Relaxed structures from a DFT study of Ru(cyclo[C(CH2CH3)CCHCHCH])(EtCp) adsorbed on Ru(10-15)

They can include metastable forms and reference structures, such as a clean host or a free molecule. Learned potentials proposed many of the starting structures, and made any amorphous part.

A slab (C14H17Ru101), relaxed in rev-vdW-DF2 with the first 50 atoms held:
132
Lattice="14.2115 0 0 -6.4626 11.9131 0 0 0 25" pbc="T T F"
Ru 7.378 0.919 6
Ru 6.086 3.301 6
Ru 4.793 5.684 6
Ru 3.501 8.067 6
Ru 2.208 10.449 6
Ru 0.273 0.148 6.134
Ru -1.02 2.53 6.134
Ru -2.312 4.913 6.134
Ru -3.605 7.296 6.134
Ru -4.897 9.678 6.134
Ru 4.793 1.058 6.803
Ru 3.501 3.441 6.803
Ru 2.208 5.824 6.803
Ru 0.916 8.206 6.803
Ru -0.377 10.589 6.803
Ru 11.899 0.287 6.937
Ru 10.607 2.67 6.937
Ru 9.314 5.053 6.937
Ru 8.022 7.435 6.937
Ru 6.729 9.818 6.937
Ru 2.208 1.198 7.607
Ru 0.916 3.581 7.607
Ru -0.377 5.963 7.607
Ru -1.669 8.346 7.607
Ru -2.962 10.729 7.607
Ru 9.314 0.427 7.741
Ru 8.022 2.81 7.741
Ru 6.729 5.192 7.741
Ru 5.437 7.575 7.741
Ru 4.144 9.957 7.741
Ru -0.377 1.338 8.411
Ru -1.669 3.72 8.411
Ru -2.962 6.103 8.411
Ru -4.254 8.485 8.411
Ru -5.547 10.868 8.411
Ru 6.729 0.567 8.544
Ru 5.437 2.949 8.544
Ru 4.144 5.332 8.544
Ru 2.852 7.714 8.544
Ru 1.559 10.097 8.544
Ru 11.25 1.477 9.214
Ru 9.957 3.86 9.214
Ru 8.665 6.242 9.214
Ru 7.372 8.625 9.214
Ru 6.08 11.008 9.214
Ru 4.144 0.706 9.348
Ru 2.852 3.089 9.348
Ru 1.559 5.471 9.348
Ru 0.267 7.854 9.348
Ru -1.026 10.237 9.348
Ru 8.669 1.628 10
Ru 7.379 4.007 10.005
Ru 6.091 6.386 10.008
Ru 4.796 8.757 10.015
Ru 3.494 11.139 10.008
Ru 1.569 0.85 10.131
Ru 0.277 3.231 10.127
Ru -1.013 5.62 10.118
Ru -2.309 7.998 10.111
Ru -3.602 10.378 10.121
Ru 6.058 1.757 10.796
Ru 4.785 4.138 10.795
Ru 3.498 6.516 10.799
Ru 2.215 8.899 10.792
Ru 0.903 11.27 10.765
Ru 13.189 0.979 10.929
Ru 11.889 3.36 10.946
Ru 10.586 5.746 10.941
Ru 9.298 8.123 10.943
Ru 8.002 10.518 10.952
Ru -0.411 9.025 11.636
Ru -1.72 11.423 11.639
Ru 10.561 1.179 11.71
Ru 3.48 1.874 11.653
Ru 9.3 3.513 11.711
Ru 2.182 4.262 11.661
Ru 0.895 6.65 11.658
Ru 6.71 8.259 11.734
Ru 5.429 10.594 11.738
Ru 7.997 5.877 11.754
Ru 0.884 2.032 12.328
Ru -0.411 4.447 12.328
Ru -1.716 6.782 12.337
Ru -3.001 9.161 12.33
Ru -4.254 11.543 12.324
Ru 7.977 1.254 12.446
Ru 6.672 3.655 12.459
Ru 5.393 6.002 12.476
Ru 4.107 8.361 12.479
Ru 2.845 10.798 12.501
Ru 11.301 4.602 13.087
Ru 10.005 6.961 13.091
Ru 8.725 9.348 13.096
Ru 12.55 2.175 13.164
Ru 4.194 3.809 13.233
Ru 2.913 6.166 13.238
Ru 1.591 8.523 13.236
Ru 0.281 10.883 13.235
Ru 7.344 11.714 13.154
Ru 5.532 1.412 13.3
Ru 11.162 -0.001 13.851
C 9.072 0.115 14.435
C 8.461 1.454 14.536
H 9.058 2.362 14.648
H 2.416 9.05 14.946
C 1.583 11.099 15.015
H 2.161 0.559 15.102
C 7.085 1.35 15.053
C -0.441 1.907 15.079
H -4.908 9.989 15.14
C 0.007 0.493 15.16
H 0.257 2.74 15.191
C 0.395 11.861 15.329
C 12.384 1.981 15.434
C 6.546 11.642 15.462
H 6.618 2.153 15.633
C 11.899 0.631 15.741
C 1.893 9.776 15.662
C 1.364 0.169 15.764
H 11.886 2.886 15.784
H 6.571 10.609 15.807
H -0.424 11.487 15.948
H 0.96 9.304 16.006
C -4.85 10.612 16.067
H 3.88 10.206 16.436
H 11.145 0.444 16.507
H -3.836 10.452 16.46
H 1.451 0.737 16.712
C 2.904 9.87 16.813
H 8.639 10.202 16.787
H 3.039 8.89 17.293
H 2.555 10.59 17.57

A slab (C14H17Ru101), relaxed in rev-vdW-DF2 with the first 50 atoms held:
132
Lattice="14.2115 0 0 -6.4626 11.9131 0 0 0 25" pbc="T T F"
Ru 7.378 0.919 6
Ru 6.086 3.301 6
Ru 4.793 5.684 6
Ru 3.501 8.067 6
Ru 2.208 10.449 6
Ru 0.273 0.148 6.134
Ru -1.02 2.53 6.134
Ru -2.312 4.913 6.134
Ru -3.605 7.296 6.134
Ru -4.897 9.678 6.134
Ru 4.793 1.058 6.803
Ru 3.501 3.441 6.803
Ru 2.208 5.824 6.803
Ru 0.916 8.206 6.803
Ru -0.377 10.589 6.803
Ru 11.899 0.287 6.937
Ru 10.607 2.67 6.937
Ru 9.314 5.053 6.937
Ru 8.022 7.435 6.937
Ru 6.729 9.818 6.937
Ru 2.208 1.198 7.607
Ru 0.916 3.581 7.607
Ru -0.377 5.963 7.607
Ru -1.669 8.346 7.607
Ru -2.962 10.729 7.607
Ru 9.314 0.427 7.741
Ru 8.022 2.81 7.741
Ru 6.729 5.192 7.741
Ru 5.437 7.575 7.741
Ru 4.144 9.957 7.741
Ru -0.377 1.338 8.411
Ru -1.669 3.72 8.411
Ru -2.962 6.103 8.411
Ru -4.254 8.485 8.411
Ru -5.547 10.868 8.411
Ru 6.729 0.567 8.544
Ru 5.437 2.949 8.544
Ru 4.144 5.332 8.544
Ru 2.852 7.714 8.544
Ru 1.559 10.097 8.544
Ru 11.25 1.477 9.214
Ru 9.957 3.86 9.214
Ru 8.665 6.242 9.214
Ru 7.372 8.625 9.214
Ru 6.08 11.008 9.214
Ru 4.144 0.706 9.348
Ru 2.852 3.089 9.348
Ru 1.559 5.471 9.348
Ru 0.267 7.854 9.348
Ru -1.026 10.237 9.348
Ru 8.667 1.627 10
Ru 7.379 4.008 10.005
Ru 6.091 6.387 10.008
Ru 4.797 8.76 10.015
Ru 3.493 11.139 10.004
Ru 1.57 0.849 10.129
Ru 0.279 3.231 10.127
Ru -1.013 5.619 10.12
Ru -2.308 7.998 10.111
Ru -3.601 10.378 10.122
Ru 6.056 1.758 10.797
Ru 4.784 4.138 10.796
Ru 3.499 6.516 10.799
Ru 2.215 8.899 10.796
Ru 0.903 11.269 10.762
Ru 13.188 0.984 10.931
Ru 11.888 3.358 10.949
Ru 10.587 5.745 10.939
Ru 9.296 8.126 10.945
Ru 8.004 10.516 10.948
Ru -0.406 9.024 11.637
Ru -1.725 11.422 11.637
Ru 10.555 1.177 11.707
Ru 3.482 1.873 11.654
Ru 9.299 3.514 11.71
Ru 2.184 4.262 11.66
Ru 0.895 6.65 11.661
Ru 6.711 8.259 11.733
Ru 5.427 10.6 11.739
Ru 7.998 5.876 11.755
Ru 0.891 2.032 12.324
Ru -0.411 4.442 12.329
Ru -1.715 6.781 12.337
Ru -3.006 9.161 12.335
Ru -4.253 11.535 12.329
Ru 7.979 1.252 12.443
Ru 6.673 3.658 12.458
Ru 5.395 6.001 12.475
Ru 4.104 8.361 12.481
Ru 2.85 10.795 12.51
Ru 11.303 4.604 13.087
Ru 10.003 6.96 13.092
Ru 8.717 9.344 13.095
Ru 7.359 11.722 13.144
Ru 12.539 2.152 13.159
Ru 4.194 3.81 13.234
Ru 2.914 6.168 13.239
Ru 1.601 8.521 13.24
Ru 0.283 10.888 13.222
Ru 5.534 1.411 13.302
Ru 4.722 11.864 13.846
C 9.039 0.088 14.436
C 8.495 1.457 14.524
H 9.133 2.339 14.615
C 7.117 1.429 15.04
H 5.627 9.104 14.997
C 1.496 11.132 15.02
C 0.082 0.682 15.111
C -0.592 1.996 15.114
H 2.432 9.172 15.082
C 6.806 0.046 15.315
H 1.151 0.569 15.305
H -0.063 2.935 15.277
H 8.07 9.82 15.358
C 12.247 1.774 15.474
C 6.856 11.592 15.471
H 6.681 2.264 15.595
C 1.734 9.812 15.705
C 12.045 0.352 15.75
H 11.568 2.551 15.825
H 0.778 9.273 15.821
H -0.498 11.635 15.93
C 6.088 9.2 15.995
C 7.222 10.217 15.971
H 6.458 8.207 16.288
H 11.354 0.01 16.524
H 5.305 9.491 16.71
H 7.649 10.325 16.988
H 3.347 10.502 16.998
C 2.401 9.952 17.082
H 2.607 8.967 17.523
H 1.742 10.51 17.764

A slab (C14H17Ru101), relaxed in rev-vdW-DF2 with the first 50 atoms held:
132
Lattice="14.2115 0 0 -6.4626 11.9131 0 0 0 25" pbc="T T F"
Ru 7.378 0.919 6
Ru 6.086 3.301 6
Ru 4.793 5.684 6
Ru 3.501 8.067 6
Ru 2.208 10.449 6
Ru 0.273 0.148 6.134
Ru -1.02 2.53 6.134
Ru -2.312 4.913 6.134
Ru -3.605 7.296 6.134
Ru -4.897 9.678 6.134
Ru 4.793 1.058 6.803
Ru 3.501 3.441 6.803
Ru 2.208 5.824 6.803
Ru 0.916 8.206 6.803
Ru -0.377 10.589 6.803
Ru 11.899 0.287 6.937
Ru 10.607 2.67 6.937
Ru 9.314 5.053 6.937
Ru 8.022 7.435 6.937
Ru 6.729 9.818 6.937
Ru 2.208 1.198 7.607
Ru 0.916 3.581 7.607
Ru -0.377 5.963 7.607
Ru -1.669 8.346 7.607
Ru -2.962 10.729 7.607
Ru 9.314 0.427 7.741
Ru 8.022 2.81 7.741
Ru 6.729 5.192 7.741
Ru 5.437 7.575 7.741
Ru 4.144 9.957 7.741
Ru -0.377 1.338 8.411
Ru -1.669 3.72 8.411
Ru -2.962 6.103 8.411
Ru -4.254 8.485 8.411
Ru -5.547 10.868 8.411
Ru 6.729 0.567 8.544
Ru 5.437 2.949 8.544
Ru 4.144 5.332 8.544
Ru 2.852 7.714 8.544
Ru 1.559 10.097 8.544
Ru 11.25 1.477 9.214
Ru 9.957 3.86 9.214
Ru 8.665 6.242 9.214
Ru 7.372 8.625 9.214
Ru 6.08 11.008 9.214
Ru 4.144 0.706 9.348
Ru 2.852 3.089 9.348
Ru 1.559 5.471 9.348
Ru 0.267 7.854 9.348
Ru -1.026 10.237 9.348
Ru 8.678 1.624 10.017
Ru 7.381 4.001 10.008
Ru 6.084 6.382 10.005
Ru 4.8 8.771 10.017
Ru 3.504 11.152 10.034
Ru 1.571 0.853 10.124
Ru 0.278 3.233 10.114
Ru -1.017 5.613 10.123
Ru -2.317 7.992 10.122
Ru -3.609 10.382 10.12
Ru 6.081 1.749 10.796
Ru 4.788 4.14 10.795
Ru 3.502 6.526 10.795
Ru 2.198 8.895 10.801
Ru 0.903 11.288 10.784
Ru 13.166 0.984 10.932
Ru 11.881 3.359 10.939
Ru 10.584 5.739 10.925
Ru 9.288 8.129 10.912
Ru 7.996 10.512 10.928
Ru 0.889 6.64 11.642
Ru -0.385 9.043 11.593
Ru -1.705 11.424 11.639
Ru 3.483 1.879 11.655
Ru 9.29 3.499 11.744
Ru 2.183 4.272 11.66
Ru 7.985 5.875 11.735
Ru 6.694 8.256 11.737
Ru 5.417 10.646 11.741
Ru 10.577 1.109 11.755
Ru 0.877 2.02 12.331
Ru -0.417 4.394 12.334
Ru -4.32 11.581 12.324
Ru -1.684 6.751 12.369
Ru -2.982 9.152 12.369
Ru 7.975 1.266 12.471
Ru 6.675 3.616 12.475
Ru 5.395 6.002 12.474
Ru 4.144 8.388 12.46
Ru 2.809 10.785 12.469
Ru 12.59 2.196 13.089
Ru 11.307 4.564 13.083
Ru 9.946 6.933 13.114
Ru 8.703 9.366 13.117
Ru 7.393 11.762 13.081
Ru 5.488 1.432 13.232
Ru 4.197 3.802 13.228
Ru 2.904 6.19 13.238
Ru 1.562 8.513 13.295
Ru 0.295 10.932 13.321
Ru -1.058 8.802 14.042
C -3.029 8.701 14.612
C -4.101 9.699 14.855
H -3.885 10.755 15.028
C -3.596 7.389 15.069
H 3.609 6.614 15.205
C 1.718 10.539 15.174
H 2.517 11.284 15.215
H -1.789 6.258 15.283
C 9.211 7.601 15.307
C 8.909 9.019 15.27
C 2 9.089 15.306
H 4.149 9.051 15.358
H 10.943 5.322 15.596
C 0.703 8.485 15.643
C 0.364 10.81 15.56
H 8.532 6.854 15.721
C -2.786 6.312 15.756
H 8.06 9.473 15.781
C -0.283 9.527 15.888
H 0.619 7.474 16.042
C 3.303 8.659 15.955
H 0.024 11.769 15.951
C 3.475 7.164 16.173
H 2.628 6.709 16.706
H 4.395 6.948 16.735
H -1.061 9.453 16.65
H 3.366 9.161 16.942
C -2.638 6.552 17.266
H -2.153 7.521 17.458
H -2.026 5.764 17.727
H 10.593 6.562 17.763

A slab (C14H17Ru101), relaxed in rev-vdW-DF2 with the first 50 atoms held:
132
Lattice="14.2115 0 0 -6.4626 11.9131 0 0 0 25" pbc="T T F"
Ru 7.378 0.919 6
Ru 6.086 3.301 6
Ru 4.793 5.684 6
Ru 3.501 8.067 6
Ru 2.208 10.449 6
Ru 0.273 0.148 6.134
Ru -1.02 2.53 6.134
Ru -2.312 4.913 6.134
Ru -3.605 7.296 6.134
Ru -4.897 9.678 6.134
Ru 4.793 1.058 6.803
Ru 3.501 3.441 6.803
Ru 2.208 5.824 6.803
Ru 0.916 8.206 6.803
Ru -0.377 10.589 6.803
Ru 11.899 0.287 6.937
Ru 10.607 2.67 6.937
Ru 9.314 5.053 6.937
Ru 8.022 7.435 6.937
Ru 6.729 9.818 6.937
Ru 2.208 1.198 7.607
Ru 0.916 3.581 7.607
Ru -0.377 5.963 7.607
Ru -1.669 8.346 7.607
Ru -2.962 10.729 7.607
Ru 9.314 0.427 7.741
Ru 8.022 2.81 7.741
Ru 6.729 5.192 7.741
Ru 5.437 7.575 7.741
Ru 4.144 9.957 7.741
Ru -0.377 1.338 8.411
Ru -1.669 3.72 8.411
Ru -2.962 6.103 8.411
Ru -4.254 8.485 8.411
Ru -5.547 10.868 8.411
Ru 6.729 0.567 8.544
Ru 5.437 2.949 8.544
Ru 4.144 5.332 8.544
Ru 2.852 7.714 8.544
Ru 1.559 10.097 8.544
Ru 11.25 1.477 9.214
Ru 9.957 3.86 9.214
Ru 8.665 6.242 9.214
Ru 7.372 8.625 9.214
Ru 6.08 11.008 9.214
Ru 4.144 0.706 9.348
Ru 2.852 3.089 9.348
Ru 1.559 5.471 9.348
Ru 0.267 7.854 9.348
Ru -1.026 10.237 9.348
Ru 8.666 1.624 10.014
Ru 7.377 4.007 10.007
Ru 6.092 6.387 10.007
Ru 4.792 8.76 10.014
Ru 3.488 11.143 10.026
Ru 1.569 0.848 10.121
Ru 0.276 3.231 10.123
Ru -1.014 5.619 10.117
Ru -2.309 7.998 10.111
Ru -3.6 10.376 10.117
Ru 6.06 1.762 10.793
Ru 4.787 4.144 10.795
Ru 3.494 6.519 10.796
Ru 2.212 8.911 10.801
Ru 0.912 11.282 10.767
Ru 13.192 0.977 10.927
Ru 11.887 3.358 10.946
Ru 10.585 5.743 10.94
Ru 9.3 8.121 10.94
Ru 8.006 10.514 10.947
Ru -0.401 9.024 11.631
Ru -1.713 11.427 11.635
Ru 10.561 1.178 11.725
Ru 3.474 1.885 11.651
Ru 9.289 3.511 11.725
Ru 2.179 4.271 11.653
Ru 0.89 6.656 11.655
Ru 6.71 8.26 11.735
Ru 5.442 10.589 11.736
Ru 8 5.879 11.754
Ru 0.898 2.036 12.318
Ru -0.41 4.451 12.324
Ru -1.717 6.779 12.336
Ru -2.996 9.159 12.329
Ru -4.245 11.538 12.317
Ru 7.961 1.252 12.481
Ru 6.672 3.645 12.463
Ru 5.388 6.006 12.474
Ru 4.113 8.357 12.471
Ru 2.825 10.806 12.595
Ru 11.301 4.6 13.087
Ru 10.006 6.961 13.091
Ru 8.731 9.346 13.092
Ru 12.573 2.18 13.16
Ru 4.184 3.813 13.229
Ru 2.903 6.171 13.232
Ru 0.169 10.905 13.234
Ru 7.406 11.718 13.152
Ru 5.442 1.466 13.267
Ru 1.587 8.512 13.261
Ru 4.811 11.908 13.824
C 2.886 11.804 14.547
C 8.51 1.125 14.575
H 8.934 2.104 14.812
H 2.304 0.603 14.964
C 7.169 0.74 15.001
C -0.34 1.944 15.047
H 2.419 8.451 14.955
C 2.044 10.717 15.046
C 0.152 0.545 15.139
H 0.332 2.799 15.143
H -4.811 10.039 15.179
H 4.61 9.525 15.307
C 0.712 11.243 15.298
C 12.486 1.977 15.417
H 6.449 1.445 15.451
C 6.728 11.662 15.464
C 2.465 9.397 15.631
C 1.539 0.254 15.686
C 12.047 0.612 15.723
H 11.969 2.866 15.781
H 6.787 10.634 15.819
H -0.029 10.739 15.924
C 3.905 9.338 16.135
C -4.665 10.713 16.057
H 1.754 9.137 16.433
H -3.623 10.565 16.374
H 11.301 0.4 16.49
H 4.128 8.343 16.547
H 1.678 0.877 16.592
H 4.072 10.093 16.917
H -5.329 10.363 16.86
